Relaxed structures from a DFT study of an ordered monolayer of the amine C8H19N (R-NH2 → RNH2*, R = octyl) on bare α-Al2O3(0001)

They can include metastable forms, forms that only their symmetry keeps from distorting, and reference structures, such as a clean host or a free molecule. Many lattices were held, and may come from another functional. Learned potentials proposed many of the starting structures, and made any amorphous part.

A free molecule (8 C, 19 H and 1 N atoms), relaxed in rev-vdW-DF2:
28
pbc="F F F"
N -0.479 -0.18 -5.202
C 0.392 -0.029 -4.029
C -0.42 -0.115 -2.742
C 0.438 -0.002 -1.482
C -0.375 -0.072 -0.189
C 0.48 0.037 1.074
C -0.331 -0.028 2.367
C 0.523 0.08 3.631
C -0.302 0.015 4.915
H -1.159 0.583 -5.24
H 0.062 -0.138 -6.068
H 0.975 0.918 -4.024
H 1.128 -0.852 -4.051
H -1.179 0.691 -2.74
H -0.979 -1.067 -2.739
H 1.005 0.948 -1.504
H 1.194 -0.81 -1.481
H -1.13 0.736 -0.189
H -0.943 -1.021 -0.166
H 1.234 -0.773 1.075
H 1.052 0.984 1.048
H -0.903 -0.975 2.393
H -1.084 0.783 2.367
H 1.094 1.025 3.603
H 1.274 -0.731 3.63
H -0.859 -0.934 4.98
H -1.039 0.834 4.953
H 0.332 0.094 5.811

A free molecule (8 C, 19 H and 1 N atoms), relaxed in rev-vdW-DF2:
28
pbc="F F F"
N 0.276 0.001 -5.313
C -0.472 0.003 -4.053
C 0.362 -0.001 -2.767
C -0.487 0.001 -1.495
C 0.342 -0.001 -0.211
C -0.502 -0.003 1.064
C 0.334 -0.001 2.344
C -0.504 0.001 3.623
C 0.346 0 4.892
H 0.883 -0.821 -5.369
H 0.886 0.82 -5.37
H -1.133 0.888 -4.057
H -1.14 -0.877 -4.058
H 1.029 0.882 -2.767
H 1.023 -0.889 -2.769
H -1.155 -0.882 -1.5
H -1.151 0.886 -1.5
H 1.008 0.883 -0.206
H 1.008 -0.884 -0.209
H -1.165 -0.888 1.062
H -1.169 0.88 1.062
H 1 0.883 2.344
H 1.001 -0.884 2.347
H -1.17 -0.881 3.621
H -1.168 0.884 3.621
H 0.993 -0.891 4.935
H -0.276 0.005 5.8
H 1.001 0.886 4.93

A slab (8 Al, 8 C, 19 H, 1 N and 12 O atoms), relaxed in rev-vdW-DF2 with the first 5 atoms held:
48
Lattice="4.4914 -1.5559 0 -0.8983 4.6676 0 0 0 36" pbc="T T F"
Al 0.001 0 1
O 2.917 -0.966 1.137
O 1.299 1.069 1.137
O 3.871 1.453 1.137
Al 0.899 2.593 2.002
Al 2.696 0.519 2.307
O -0.216 1.621 3.299
O 2.301 2.115 3.294
O 0.615 4.045 3.3
Al 0.001 0 4.193
Al 0.9 2.593 4.63
O 1.129 0.973 5.508
O 3.867 1.661 5.513
O 2.204 3.585 5.514
Al 2.707 0.515 6.507
Al 0.009 0 6.784
O 1.542 -0.408 7.649
O 4.108 -0.035 7.668
O 2.509 2.012 7.772
Al 0.907 2.599 8.028
H 3.859 1.644 9.619
N 0.309 2.896 9.944
H 1.926 0.166 10.009
H 0.181 2.046 10.504
C 1.003 3.962 10.69
H 2.054 3.641 10.823
H 0.231 -0.062 11.904
C 1.282 -0.383 12.046
H 2.073 1.624 12.23
H 0.336 3.363 12.658
C 2.047 0.686 12.818
H 3.103 0.369 12.92
H 0.415 1.273 14.118
C 1.474 0.964 14.208
H 2.248 2.973 14.405
H 1.464 0.025 14.792
C 2.246 2.028 14.982
H 3.307 1.721 15.057
H 0.638 2.599 16.316
C 1.698 2.288 16.385
H 3.364 -0.373 16.592
H 1.699 1.344 16.96
H 3.544 3.04 17.202
C 2.482 3.345 17.157
C 1.957 3.573 18.573
H 0.902 3.895 18.561
H 3.435 -0.319 19.101
H 2.013 2.648 19.171

A slab (8 Al, 8 C, 19 H, 1 N and 12 O atoms), relaxed in rev-vdW-DF2 with the first 5 atoms held:
48
Lattice="4.4914 -1.5559 0 -0.8983 4.6676 0 0 0 36" pbc="T T F"
Al 0.001 0 1
O 2.917 -0.966 1.137
O 1.299 1.069 1.137
O 3.871 1.453 1.137
Al 0.899 2.593 2.002
Al 2.695 0.519 2.306
O -0.215 1.621 3.3
O 2.299 2.113 3.301
O 0.613 4.046 3.294
Al 0.001 -0.001 4.193
Al 0.899 2.594 4.63
O 3.086 -1.06 5.505
O 1.115 0.958 5.514
O -0.61 3.225 5.513
Al 2.692 0.527 6.504
Al 4.484 -1.548 6.783
O 2.452 2.015 7.633
O 4.062 -0.025 7.673
O 1.483 -0.397 7.783
Al 0.879 2.588 8.039
H 1.337 0.941 9.549
N 1.141 1.893 9.931
H 3.163 2.32 9.98
H 0.301 1.834 10.517
C 2.305 2.42 10.668
H 2.143 3.504 10.816
H 2.725 0.665 11.864
C 2.556 1.749 12.016
H 0.167 3.797 12.181
H 1.646 1.827 12.642
C 3.733 2.352 12.776
H -0.019 0.332 12.879
H -0.4 2.21 14.075
C -0.556 3.303 14.166
H 1.543 3.782 14.355
H 3.006 1.868 14.753
C 0.609 3.918 14.934
H 1.355 0.345 15.002
H 0.954 2.256 16.282
C 0.794 3.35 16.34
H 3.786 -0.831 16.526
H -0.138 3.489 16.92
C 2.852 -0.679 17.099
H 2.696 0.415 17.134
H 2.301 2.363 18.517
C 2.123 3.452 18.519
H 3.871 -0.739 19.034
H 1.219 3.637 19.122

A slab (8 Al, 8 C, 19 H, 1 N and 12 O atoms), relaxed in rev-vdW-DF2 with the first 5 atoms held:
48
Lattice="4.4914 -1.5559 0 -0.8983 4.6676 0 0 0 36" pbc="T T F"
Al 0.001 0 1
O 2.917 -0.966 1.137
O 1.299 1.069 1.137
O 3.871 1.453 1.137
Al 0.899 2.593 2.002
Al 2.696 0.519 2.307
O -0.216 1.621 3.299
O 2.301 2.115 3.298
O 0.613 4.046 3.296
Al 0.001 0.001 4.194
Al 0.9 2.594 4.629
O 3.093 -1.071 5.51
O 1.121 0.967 5.511
O -0.617 3.22 5.512
Al 2.695 0.522 6.51
Al 0.002 0.003 6.785
O 1.513 -0.397 7.721
O 4.087 -0.031 7.671
O 2.478 2.011 7.688
Al 0.899 2.599 8.01
H 3.194 0.538 9.782
N 0.736 2.389 10.033
H 0.952 1.389 10.147
H 3.652 2.185 10.159
C 3.839 1.135 10.453
H 1.427 2.928 10.566
C 3.544 0.921 11.935
H 2.468 1.122 12.1
H 3.695 -0.143 12.21
H -0.154 4.407 12.474
H 0.92 3.068 12.894
C -0.144 3.375 12.878
C 3.806 1.848 14.307
H 2.739 2.147 14.279
H 3.821 0.827 14.736
H 0.984 0.699 14.757
C 0.972 -0.306 15.223
H 2.032 -0.62 15.288
H 2.915 3.216 16.558
C -0.513 4.471 16.629
H 1.125 1.788 17.035
H -0.514 3.475 17.111
C 1.128 0.795 17.521
H 2.19 0.495 17.586
H 3.976 -0.326 18.892
C 0.539 0.906 18.926
H 0.568 -0.065 19.448
H 1.091 1.633 19.542

A slab (24 Al, 16 C, 38 H, 2 N and 36 O atoms), relaxed in rev-vdW-DF2 with the first 15 atoms held:
116
Lattice="1.7966 12.4468 0 -4.4914 1.5559 0 0 0 36" pbc="T T F"
Al -4.49 1.556 1
Al -0.897 4.668 1
Al -1.796 9.335 1
O -1.574 0.59 1.137
O -3.192 2.625 1.137
O -0.621 3.009 1.137
O -2.472 5.258 1.137
O 0.401 5.737 1.137
O -1.519 7.677 1.137
O 1.121 8.369 1.137
O -0.498 10.404 1.137
O -2.417 12.344 1.137
Al -3.592 4.149 2.002
Al 0.001 7.261 2.002
Al -0.897 11.929 2.002
Al -1.798 2.074 2.309
Al -2.696 6.736 2.305
Al 0.904 9.861 2.304
O -0.217 1.627 3.297
O -2.2 3.674 3.292
O -3.881 5.619 3.309
O -1.104 6.286 3.3
O -3.066 8.335 3.318
O -0.28 8.703 3.302
O -2.022 10.946 3.303
O 0.497 11.448 3.293
O -1.189 13.381 3.289
Al -0.003 0.004 4.199
Al -0.918 4.654 4.208
Al -1.77 9.349 4.217
Al -3.601 4.147 4.648
Al 0.014 7.249 4.56
Al -0.897 11.944 4.638
O -1.395 0.498 5.497
O -3.37 2.519 5.513
O -0.633 3.232 5.504
O -2.289 5.154 5.502
O -0.692 10.293 5.496
O -2.422 12.561 5.49
O 0.228 5.692 5.565
O -1.436 7.848 5.589
O -3.229 9.785 5.558
Al -1.801 2.065 6.539
Al 0.905 9.905 6.527
Al -2.7 6.705 6.57
Al -4.48 1.572 6.793
Al -0.924 4.634 6.818
Al -1.789 9.366 6.845
Al -0.015 7.268 7.353
O -2.195 10.905 7.648
O 0.675 11.367 7.649
O -2.981 1.139 7.724
O -0.402 1.527 7.682
O -2.037 3.549 7.717
O -3.879 5.774 7.656
O -1.298 6.171 7.708
O -2.921 8.231 7.679
O -0.267 8.944 7.722
Al -3.605 4.141 8.117
Al -0.887 11.934 8.094
H -0.64 10.21 9.594
H -0.869 4.101 9.752
H -3.085 6.743 9.763
N -0.742 11.184 9.947
N -3.899 4.198 10.102
H -0.013 1.821 10.228
H -2.783 11.044 10.288
H 0.146 11.419 10.402
C -0.129 3.884 10.538
H -2.107 13.446 10.571
H -3.06 4.05 10.675
C -3.661 6.61 10.698
H 0.22 5.97 10.802
C -1.887 11.317 10.872
H -1.233 7.869 11.233
C -1.976 12.74 11.417
H -0.65 3.683 11.497
H -1.681 0.876 11.6
H -1.792 10.607 11.712
H -2.08 5.591 11.811
C -2.741 6.476 11.912
C -1.863 7.706 12.131
H 1.615 11.25 12.057
H -2.52 8.594 12.211
C -0.759 13.15 12.258
H -3.032 2.81 12.462
H -3.349 6.3 12.826
H 0.523 9.017 12.774
H -0.48 12.309 12.925
C -2.79 1.948 13.114
H -0.342 6.709 13.308
H -0.698 2.45 13.391
C -0.995 7.602 13.383
C -0.133 8.836 13.648
H -3.687 1.79 13.743
H -0.786 9.728 13.733
C -1.606 2.31 14.01
H -2.076 4.416 14.179
H -1.649 7.426 14.26
H -2.226 11.707 14.34
H -1.385 1.455 14.68
C -1.849 3.564 14.849
H -3.12 9.388 14.833
C 0.719 8.722 14.913
H 0.218 4.132 15.129
C -2.921 11.521 15.175
H 0.937 10.862 15.286
H -2.754 3.416 15.47
C -0.673 3.935 15.753
H 0.057 8.537 15.779
H -1.188 6.037 16.03
H -2.32 11.419 16.093
H -0.415 3.067 16.387
C -0.96 5.148 16.639
H -1.828 4.963 17.294
H -0.101 5.393 17.281

A slab (24 Al, 16 C, 38 H, 2 N and 36 O atoms), relaxed in rev-vdW-DF2 with the first 15 atoms held:
116
Lattice="2.6948 7.7793 0 -5.3896 6.2234 0 0 0 36" pbc="T T F"
Al -0.897 4.668 1
Al -5.389 6.224 1
Al -1.796 9.335 1
O -0.621 3.009 1.137
O -2.472 5.258 1.137
O 0.401 5.737 1.137
O -4.091 7.293 1.137
O -1.519 7.677 1.137
O 1.121 8.369 1.137
O -3.37 9.925 1.137
O -0.498 10.404 1.137
O -2.417 12.344 1.137
Al 0.899 2.594 2.002
Al -3.592 4.149 2.002
Al 0.001 7.261 2.002
Al -1.794 2.072 2.307
Al 1.795 5.187 2.307
Al -2.693 6.745 2.306
O -0.217 1.622 3.294
O -2.191 3.675 3.294
O 0.619 4.045 3.288
O -3.885 5.6 3.3
O -1.12 6.285 3.303
O 1.413 6.784 3.313
O -3.094 8.333 3.293
O -0.285 8.725 3.318
O -2.006 10.95 3.301
Al 0.003 0.022 4.218
Al -0.878 4.66 4.198
Al -1.818 9.324 4.213
Al 0.896 2.592 4.646
Al -3.589 4.148 4.55
Al 0.004 7.267 4.648
O -0.628 3.214 5.494
O -2.346 5.127 5.546
O 0.214 5.624 5.484
O -4.276 7.188 5.513
O -1.523 7.903 5.506
O 1.322 8.261 5.521
O -3.184 9.815 5.501
O -0.675 10.381 5.588
O -2.352 12.508 5.574
Al 1.775 5.165 6.535
Al -2.701 6.763 6.547
Al -1.762 2.064 6.57
Al 0.002 0.018 6.847
Al -0.887 4.663 6.79
Al -1.809 9.31 6.832
Al -0.909 11.905 7.31
O 0.617 4.232 7.645
O -1.281 6.201 7.634
O -2.011 3.566 7.691
O -3.857 5.793 7.688
O 1.57 6.66 7.669
O -2.929 8.219 7.722
O -0.266 8.899 7.667
O -2.211 10.839 7.713
O -0.38 1.528 7.751
Al 0.009 7.247 8.068
Al -4.484 8.826 8.147
H -1.585 5.045 9.781
H -2.166 7.456 9.85
H 0.318 4.045 9.908
H -3.452 10.081 9.89
N 1.054 3.335 10.033
N -0.085 7.33 10.044
H 0.173 8.311 10.219
H -3.832 5.501 10.525
H 0.626 6.752 10.507
C -1.446 7.044 10.58
C -1.691 5.552 10.758
H -0.058 0.915 10.859
H -1.128 2.303 11.102
H -0.626 10.936 11.094
C -3.093 5.305 11.324
C -4.429 8.96 11.384
C -0.23 1.797 11.504
H -0.938 5.149 11.471
H -1.567 7.552 11.556
H -3.497 8.415 11.588
C -3.294 3.905 11.911
H 0.88 3.539 12.142
H -3.28 6.038 12.136
H -2.761 11.632 12.141
H -2.419 3.658 12.544
H 1.317 7.263 12.454
H 0.165 8.6 12.607
C -1.856 11.58 12.78
C -0.479 1.368 12.954
H -1.996 9.426 13.029
C 1.066 8.151 13.065
H -4.947 7.144 13.375
H -1.9 12.469 13.44
H -0.694 2.261 13.573
H -0.17 5.846 13.717
C -1.915 10.331 13.661
H -1.333 7.141 14.005
H 1.371 4.289 14.14
H -0.958 10.235 14.209
C -0.434 6.654 14.43
C 0.713 7.668 14.47
C -3.062 10.356 14.672
H 1.603 7.208 14.941
H -3.323 8.201 14.9
H -1.653 4.191 14.962
H 0.435 8.526 15.111
H -2.843 5.482 15.244
H -2.934 11.238 15.328
C -3.155 9.094 15.526
C -1.931 5.009 15.649
C -0.795 6.025 15.774
H -2.226 8.932 16.096
H 0.099 5.535 16.201
H -3.985 9.154 16.249
H -1.08 6.818 16.489
H -2.189 4.558 16.62

A slab (24 Al, 16 C, 38 H, 2 N and 36 O atoms), relaxed in rev-vdW-DF2 with the first 15 atoms held:
116
Lattice="1.7966 12.4468 0 -4.4914 1.5559 0 0 0 36" pbc="T T F"
Al -4.49 1.556 1
Al -0.897 4.668 1
Al -1.796 9.335 1
O -1.574 0.59 1.137
O -3.192 2.625 1.137
O -0.621 3.009 1.137
O -2.472 5.258 1.137
O 0.401 5.737 1.137
O -1.519 7.677 1.137
O 1.121 8.369 1.137
O -0.498 10.404 1.137
O -2.417 12.344 1.137
Al -3.592 4.149 2.002
Al 0.001 7.261 2.002
Al -0.897 11.929 2.002
Al -1.791 2.082 2.305
Al -2.697 6.741 2.31
Al 0.898 9.848 2.303
O -0.225 1.612 3.305
O -2.198 3.671 3.297
O -3.884 5.6 3.297
O -1.117 6.293 3.3
O -3.098 8.34 3.29
O -0.288 8.729 3.307
O -2.002 10.953 3.296
O 0.527 11.447 3.312
O -1.178 13.372 3.298
Al -4.466 1.568 4.216
Al -0.904 4.671 4.207
Al -1.816 9.321 4.204
Al -3.596 4.164 4.644
Al -0.008 7.257 4.647
Al -0.882 11.918 4.552
O -3.381 2.516 5.497
O -0.633 3.225 5.505
O -2.297 5.158 5.517
O 0.22 5.631 5.516
O -1.53 7.898 5.5
O -3.184 9.821 5.495
O -0.668 10.364 5.56
O -2.338 12.514 5.569
O 0.369 12.891 5.551
Al -1.79 2.121 6.54
Al -2.699 6.735 6.545
Al 0.901 9.817 6.557
Al -4.471 1.579 6.837
Al -0.892 4.683 6.811
Al -1.818 9.3 6.811
Al -0.899 11.925 7.329
O -0.386 1.56 7.64
O -0.278 8.891 7.638
O -2.948 1.149 7.695
O -2.013 3.582 7.712
O -3.874 5.809 7.72
O -1.294 6.201 7.694
O -2.928 8.219 7.715
O -2.189 10.838 7.697
O 0.684 11.339 7.672
Al -3.583 4.161 8.105
Al -0.002 7.264 8.112
H -1.566 9.005 9.749
H 0.8 9.888 9.726
H -0.082 1.392 9.81
N -3.939 3.729 10.048
N -0.23 7.422 10.092
H -0.879 6.653 10.294
H -0.033 2.915 10.448
H -1.308 4.617 10.383
C -0.835 8.724 10.523
H -2.383 2.446 10.554
H 0.628 7.239 10.624
C 0.224 9.808 10.667
H -0.304 10.774 10.771
C -2.897 3.31 11.009
H -1.762 12.465 11.243
C -1.925 4.452 11.29
H -2.508 5.384 11.44
H -1.355 8.57 11.491
H -2.76 10.222 11.752
C 1.134 9.59 11.876
H -3.36 2.966 11.953
H 0.598 5.478 11.98
C -2.389 12.299 12.14
H 1.521 11.676 12.284
H -0.505 3.266 12.452
C -1.068 4.216 12.539
C -0.098 5.36 12.834
H 0.518 9.427 12.786
H -1.702 0.96 12.879
H -0.665 6.31 12.899
H -0.919 11.124 13.203
H -1.735 4.071 13.41
C -1.514 12.042 13.368
H -2.183 8.09 13.54
C -0.576 13.189 13.736
H -2.964 1.663 13.903
H -3.168 5.811 14.042
C 0.718 5.18 14.114
H -2.168 11.822 14.236
C -2.859 7.928 14.403
H 0.072 1.874 14.542
H 1.021 7.291 14.479
H 0.868 11.992 14.811
H 0.033 5.026 14.969
C 0.266 12.904 14.981
H -0.444 9.168 15.094
C -0.614 1.618 15.367
H -1.199 2.523 15.601
H -1.401 6.859 15.587
C -2.02 7.771 15.671
H -0.408 12.669 15.825
C -1.125 8.981 15.942
H -1.726 9.894 16.084
H 0 1.378 16.25
H -2.692 7.604 16.534
H -0.51 8.839 16.844

A slab (16 Al, 8 C, 19 H, 1 N and 24 O atoms), relaxed in rev-vdW-DF2 with the first 10 atoms held:
68
Lattice="2.6948 7.7793 0 -4.4914 1.5559 0 0 0 36" pbc="T T F"
Al -4.49 1.556 1
Al -0.897 4.668 1
O -1.574 0.59 1.137
O -3.192 2.625 1.137
O -0.621 3.009 1.137
O -2.472 5.258 1.137
O 0.401 5.737 1.137
O -1.519 7.677 1.137
Al -3.592 4.149 2.002
Al 0.001 7.261 2.002
Al -1.797 2.072 2.304
Al -2.692 6.745 2.306
O -0.208 1.62 3.295
O -2.177 3.669 3.314
O 0.617 4.039 3.3
O -1.122 6.282 3.305
O 1.392 6.782 3.289
O -0.29 8.724 3.3
Al -0.88 4.672 4.221
Al 2.678 7.773 4.2
Al -3.584 4.144 4.579
Al -0.005 7.266 4.642
O -1.39 0.494 5.489
O 0.207 5.626 5.5
O -1.529 7.897 5.489
O -3.366 2.564 5.55
O -0.567 3.193 5.56
O -2.324 5.126 5.556
Al 1.798 5.221 6.539
Al -1.798 2.043 6.553
Al -0.886 4.699 6.845
Al 2.685 7.758 6.804
Al 0.898 2.598 7.476
O -2.98 1.12 7.672
O -0.401 1.505 7.698
O -2.006 3.554 7.689
O 0.631 4.273 7.714
O -1.296 6.225 7.678
O 1.55 6.682 7.66
Al -0.005 7.266 8.131
H -0.603 0.316 9.896
H -2.384 2.015 9.856
H 0.632 6.104 10.105
N 0.266 7.067 10.079
C 1.271 8.03 10.629
H -0.587 7.076 10.651
C -2.05 1.623 10.834
H -0.211 2.752 10.799
H -1.981 4.469 10.903
H -2.942 1.522 11.486
C -1.067 2.595 11.483
H 1.673 7.641 11.584
C -1.696 3.945 11.836
H 0.16 5.029 12.116
H -1.766 6.716 12.277
H -0.656 2.141 12.408
H -2.634 3.773 12.398
C -0.77 4.822 12.68
C -1.393 6.138 13.149
H 0.478 7.201 13.369
H -0.448 4.25 13.572
H -1.36 8.941 13.573
H -2.295 5.92 13.752
C -0.431 7.003 13.965
C -1.034 8.328 14.431
H -0.092 6.423 14.843
H -3 1.143 15.004
H -1.914 8.162 15.073

A slab (16 Al, 8 C, 19 H, 1 N and 24 O atoms), relaxed in rev-vdW-DF2 with the first 10 atoms held:
68
Lattice="2.6948 7.7793 0 -4.4914 1.5559 0 0 0 36" pbc="T T F"
Al -4.49 1.556 1
Al -0.897 4.668 1
O -1.574 0.59 1.137
O -3.192 2.625 1.137
O -0.621 3.009 1.137
O -2.472 5.258 1.137
O 0.401 5.737 1.137
O -1.519 7.677 1.137
Al -3.592 4.149 2.002
Al 0.001 7.261 2.002
Al -1.797 2.072 2.304
Al -2.692 6.745 2.306
O -0.209 1.619 3.295
O -2.175 3.67 3.31
O 0.617 4.04 3.299
O -1.122 6.284 3.307
O 1.392 6.783 3.29
O -0.29 8.724 3.305
Al -0.878 4.673 4.22
Al 2.677 7.774 4.204
Al -3.581 4.144 4.574
Al -0.007 7.266 4.647
O -1.387 0.486 5.496
O -3.365 2.571 5.547
O 0.216 5.629 5.502
O -1.536 7.898 5.496
O -0.564 3.192 5.553
O -2.32 5.123 5.552
Al -1.792 2.045 6.545
Al 1.803 5.218 6.55
Al -0.875 4.695 6.84
Al 2.683 7.754 6.813
Al -3.579 4.146 7.452
O -2.965 1.119 7.641
O -0.392 1.507 7.694
O -1.994 3.552 7.686
O 0.643 4.264 7.702
O -1.278 6.224 7.658
O 1.564 6.681 7.727
Al -0.001 7.277 8.147
H -1.426 1.722 9.808
H -3.888 1.559 9.898
H -1.381 6.924 10.027
N -0.458 7.383 10.078
C -0.589 8.769 10.622
H 0.12 6.809 10.704
C -1.919 1.638 10.795
H -2.607 3.683 10.766
H -0.153 3.89 10.843
H -1.288 0.991 11.438
C -2.041 3.016 11.443
H -1.126 8.733 11.589
C -0.695 3.659 11.782
H -1.478 5.654 12.086
H 1.08 5.816 12.18
H -0.07 2.931 12.334
H -2.637 2.93 12.376
C -0.856 4.92 12.633
C 0.456 5.576 13.068
H -0.373 7.558 13.326
H -1.437 4.666 13.541
H 2.14 7.837 13.488
H 1.055 4.849 13.647
C 0.24 6.841 13.903
C 1.532 7.522 14.353
H -0.366 6.577 14.789
H -1.372 0.642 14.954
H 2.149 6.844 14.964

A slab (16 Al, 8 C, 19 H, 1 N and 24 O atoms), relaxed in rev-vdW-DF2 with the first 10 atoms held:
68
Lattice="2.6948 7.7793 0 -4.4914 1.5559 0 0 0 36" pbc="T T F"
Al -4.49 1.556 1
Al -0.897 4.668 1
O -1.574 0.59 1.137
O -3.192 2.625 1.137
O -0.621 3.009 1.137
O -2.472 5.258 1.137
O 0.401 5.737 1.137
O -1.519 7.677 1.137
Al -3.592 4.149 2.002
Al 0.001 7.261 2.002
Al -1.797 2.072 2.305
Al -2.692 6.745 2.306
O -0.209 1.62 3.296
O -2.176 3.67 3.311
O 0.617 4.04 3.299
O -1.122 6.284 3.306
O 1.393 6.783 3.29
O -0.29 8.724 3.304
Al -0.879 4.674 4.219
Al 2.678 7.774 4.203
Al -3.582 4.145 4.578
Al -0.005 7.266 4.645
O -1.388 0.488 5.496
O -3.366 2.569 5.55
O -2.318 5.125 5.55
O 0.215 5.628 5.5
O -1.532 7.898 5.494
O -0.566 3.192 5.555
Al -1.793 2.045 6.547
Al 1.804 5.216 6.546
Al -0.877 4.694 6.837
Al 2.684 7.756 6.81
Al -3.585 4.145 7.474
O -2.969 1.12 7.65
O -0.398 1.504 7.702
O -1.996 3.553 7.688
O 0.641 4.265 7.701
O -1.282 6.222 7.662
O 1.565 6.679 7.708
Al 0.003 7.272 8.132
H -1.797 1.957 9.858
H -1.477 9.005 9.874
N -0.287 7.287 10.096
H -1.016 6.566 10.187
H 0.522 6.966 10.642
C -0.774 8.601 10.621
H -3.379 3.658 10.655
C -2.308 1.785 10.824
H -0.976 4.246 11.082
C -2.789 3.111 11.415
H -1.575 1.323 11.519
H -1.307 8.441 11.575
C -1.649 3.992 11.926
H -2.646 5.921 11.889
H -3.479 2.91 12.261
H -1.038 3.407 12.641
C -2.144 5.261 12.626
H -0.263 6.346 12.646
H -2.931 4.984 13.354
C -1.05 6.038 13.361
H -2.203 7.87 13.431
H 0.211 8.513 13.846
H -0.543 5.364 14.078
C -1.565 7.271 14.107
C -0.442 8.15 14.659
H -2.228 6.947 14.929
H -3.533 1.252 15.188
H 0.191 7.589 15.366
